Relaxed surfaces of SnCaTe2 (P-3m1)

Miller indices refer to the conventional cell with roughly a = 4.4 Å, c = 22.3 Å. A slab's termination, or an adsorbate's site, needn't be the most stable one. Unless it was free, the lattice is the bulk crystal's, which may come from another functional.

A (0001) slab (6 Ca, 6 Sn and 12 Te atoms), relaxed in r2SCAN+rVV10 with the first 14 atoms held:
24
Lattice="4.4843 0 0 0 7.767 0 0 0 37.3902" pbc="T T F"
Te 2.242 1.294 13.056
Te 0 5.178 13.056
Sn 0 2.589 14.921
Sn 2.242 6.472 14.921
Te 0 0 16.828
Te 2.242 3.883 16.828
Ca 0 2.589 18.694
Ca 2.242 6.472 18.694
Te 2.242 1.294 20.533
Te 0 5.178 20.533
Sn 0 0 22.401
Sn 2.242 3.883 22.401
Te 0 2.589 24.268
Te 2.242 6.472 24.268
Sn 2.242 1.104 7.93
Te 0 2.572 9.306
Te 2.242 6.458 9.388
Ca 2.242 3.9 11.247
Ca 0 7.746 11.167
Ca 0 5.228 26.004
Ca 2.242 1.221 26.227
Te 2.242 3.931 28.028
Te 0 7.708 27.969
Sn 0 5.314 29.512

A (0001) slab (6 Ca, 6 Sn and 12 Te atoms), relaxed in r2SCAN+rVV10:
24
Lattice="4.4843 0 0 0 7.767 0 0 0 37.3902" pbc="T T F"
Sn 0 0.193 7.941
Te 2.242 6.505 9.324
Te 0 2.614 9.386
Ca 2.242 1.336 11.171
Ca 0 5.153 11.25
Te 2.242 3.902 13.087
Te 0 7.761 13.077
Sn 2.242 1.277 14.97
Sn 0 5.2 15.004
Te 0 2.585 16.843
Te 2.242 6.479 16.86
Ca 0 0.014 18.705
Ca 2.242 3.869 18.685
Te 2.242 1.299 20.547
Te 0 5.171 20.531
Sn 0 2.606 22.42
Sn 2.242 6.45 22.386
Te 2.242 3.889 24.313
Te 0 7.749 24.303
Ca 2.242 6.497 26.141
Ca 0 2.548 26.219
Te 2.242 1.269 28.004
Te 0 5.146 28.066
Sn 2.242 3.691 29.449

A (0001) slab (3 Ca, 3 Sn and 6 Te atoms), relaxed in r2SCAN+rVV10 with the first 6 atoms held:
12
Lattice="4.4843 0 0 -2.2421 3.8835 0 0 0 35.5254" pbc="T T F"
Sn 0 2.589 13.056
Te 0 0 14.963
Ca 0 2.589 16.829
Te 2.242 1.294 18.668
Sn 0 0 20.536
Te 0 2.589 22.403
Te 0 2.589 7.544
Ca 0 0 9.262
Te 2.242 1.294 11.307
Ca 2.242 1.294 24.17
Te 0 0 26.158
Sn 2.242 1.294 27.73

A (10-10) slab (9 Ca, 9 Sn and 18 Te atoms), relaxed in r2SCAN+rVV10:
36
Lattice="4.4843 0 0 0 22.3702 0 0 0 30.5539" pbc="T T F"
Te 0 16.915 7.585
Sn 2.242 15.178 8.741
Ca 2.242 18.738 8.917
Te 0 20.533 10.142
Te 0 13.024 10.236
Te 2.242 16.721 11.346
Sn 2.242 22.355 11.469
Ca 2.242 11.327 11.563
Sn 0 14.804 12.573
Ca 0 18.611 12.635
Te 0 1.883 12.728
Te 0 9.392 12.677
Te 2.242 20.558 13.861
Sn 2.242 7.569 13.971
Ca 2.242 3.584 14.098
Te 2.242 13.138 14.148
Te 0 5.498 15.187
Sn 0 0 15.277
Ca 0 11.185 15.277
Te 0 16.872 15.367
Te 2.242 9.232 16.406
Ca 2.242 18.786 16.456
Sn 2.242 14.801 16.583
Te 2.242 1.812 16.693
Te 0 20.487 17.825
Ca 0 3.759 17.919
Te 0 12.978 17.877
Sn 0 7.566 17.981
Ca 2.242 11.044 18.99
Sn 2.242 0.016 19.085
Te 2.242 5.649 19.208
Te 0 9.346 20.318
Te 0 1.837 20.411
Ca 2.242 3.632 21.637
Sn 2.242 7.192 21.813
Te 0 5.455 22.969

A (1 1 -2 12) slab (24 Ca, 24 Sn and 48 Te atoms), relaxed in r2SCAN+rVV10:
96
Lattice="7.767 0 0 0 34.9905 0 0 0 25.0901" pbc="T T F"
Te 1.221 6.465 7.442
Te 6.531 0.848 7.495
Te 1.358 18.19 7.483
Te 6.449 24.198 7.544
Te 4.029 29.875 7.53
Te 3.778 12.568 7.616
Ca 7.616 3.7 7.735
Sn 2.616 9.816 7.732
Ca 2.675 15.408 7.815
Sn 5.245 33.027 7.786
Sn 7.715 21.474 7.863
Ca 5.308 27.037 7.85
Te 5.112 4.875 8.94
Sn 6.68 7.63 8.859
Te 5.278 16.509 8.905
Sn 3.694 19.312 8.885
Sn 1.611 30.856 8.899
Te 2.729 34.04 8.906
Ca 4.073 1.872 9.037
Te 0.092 10.737 8.955
Te 2.505 22.388 8.976
Te 0.109 28.182 9.001
Ca 6.348 13.497 9.08
Ca 1.139 25.196 9.113
Sn 2.498 6.047 10.101
Sn 0.084 17.754 10.154
Ca 0.071 0.252 10.268
Te 1.416 3.108 10.271
Sn 5.176 29.486 10.328
Te 3.796 9.126 10.359
Te 1.165 14.847 10.383
Ca 5.166 23.61 10.355
Te 3.761 26.435 10.398
Te 6.497 32.362 10.398
Ca 2.547 12.047 10.531
Te 6.542 20.764 10.475
Sn 6.414 4.31 11.696
Te 7.674 7.285 11.708
Sn 4.013 16.004 11.681
Te 2.7 18.981 11.69
Te 5.268 1.387 11.822
Ca 6.453 10.188 11.781
Te 2.555 30.629 11.77
Ca 3.895 33.514 11.776
Te 5.193 13.089 11.902
Ca 1.36 21.896 11.895
Te 7.697 24.773 11.929
Sn 1.163 27.662 11.865
Sn 2.72 2.665 13.225
Te 3.953 5.555 13.161
Ca 2.523 8.431 13.195
Te 6.457 17.238 13.188
Ca 5.197 20.139 13.309
Te 6.383 28.94 13.269
Ca 7.756 31.804 13.314
Te 1.329 34.689 13.32
Te 1.184 11.346 13.4
Sn 7.637 14.324 13.409
Te 3.976 23.042 13.382
Sn 5.237 26.018 13.394
Te 5.108 9.563 14.615
Ca 1.336 18.281 14.559
Te 0.123 3.892 14.692
Ca 6.484 6.718 14.735
Te 2.718 15.481 14.707
Te 0.087 21.201 14.731
Te 5.154 32.956 14.692
Sn 6.474 0.841 14.762
Te 2.467 27.219 14.819
Ca 3.812 30.075 14.822
Sn 3.799 12.573 14.936
Sn 1.386 24.281 14.989
Ca 2.745 5.132 15.977
Ca 5.303 16.831 16.01
Te 3.774 2.145 16.089
Te 1.379 7.94 16.114
Te 3.791 19.591 16.135
Te 6.538 25.453 16.15
Ca 7.577 28.455 16.053
Sn 0.19 11.015 16.205
Te 6.373 13.818 16.185
Sn 4.97 22.698 16.231
Te 1.154 31.278 16.184
Sn 2.273 34.462 16.191
Ca 6.342 3.291 17.24
Sn 3.935 8.854 17.227
Ca 1.209 14.919 17.275
Sn 6.405 32.291 17.304
Sn 1.268 20.512 17.358
Ca 4.034 26.628 17.355
Te 5.201 6.129 17.546
Te 0.105 17.759 17.474
Te 7.621 0.453 17.56
Te 2.526 12.138 17.607
Te 2.662 23.863 17.648
Te 5.12 29.48 17.595
